Relaxed structures: I41md NbP(001) on Pnma PdSi(101)

5 cells of NbP(001) on 2 of PdSi(101), with [010] along [010]; the film is strained by +2.3% and −0.2% in the plane and −0.9% along its normal. The learned potential PET-MAD placed the film on the substrate, for up to three pairs of terminations. DFT then relaxed up to 6 Å on each side of the interface, with the rest of the substrate held and the rest of the film rigid, and the same atoms of each slab alone.

The strained slab of I41md NbP(001) alone (25 Nb and 25 P atoms), relaxed in r2SCAN+rVV10:
50
Lattice="3.4112 0 0 0 16.6311 0 0 0 25.6" pbc="T T F"
Nb 2.548 1.717 6.716
Nb 2.548 5.051 6.719
Nb 2.548 8.371 6.712
Nb 2.548 11.698 6.721
Nb 2.548 15.03 6.714
P 0.843 0.057 7.485
P 0.843 3.383 7.476
P 0.843 6.713 7.484
P 0.843 10.033 7.48
P 0.843 13.366 7.477
Nb 2.549 0.058 9.394
Nb 2.549 3.384 9.39
Nb 2.549 6.71 9.394
Nb 2.549 10.036 9.392
Nb 2.549 13.363 9.391
P 0.844 1.722 10.33
P 0.844 5.047 10.33
P 0.844 8.374 10.33
P 0.844 11.7 10.329
P 0.844 15.025 10.33
Nb 0.845 0.058 12.232
Nb 0.845 3.384 12.232
Nb 0.845 6.71 12.232
Nb 0.845 10.037 12.232
Nb 0.845 13.363 12.232
P 2.55 1.722 13.155
P 2.55 5.048 13.155
P 2.55 8.374 13.155
P 2.55 11.7 13.155
P 2.55 15.026 13.155
Nb 0.846 1.716 15.029
Nb 0.846 5.042 15.029
Nb 0.846 8.369 15.029
Nb 0.846 11.695 15.029
Nb 0.846 15.021 15.029
P 2.552 0.052 15.983
P 2.552 3.378 15.983
P 2.552 6.704 15.983
P 2.552 10.031 15.983
P 2.552 13.357 15.983
Nb 2.555 1.714 17.924
Nb 2.555 5.041 17.924
Nb 2.555 8.367 17.924
Nb 2.555 11.693 17.924
Nb 2.555 15.019 17.924
P 0.846 0.052 18.781
P 0.846 3.378 18.781
P 0.846 6.704 18.781
P 0.846 10.03 18.781
P 0.846 13.357 18.781
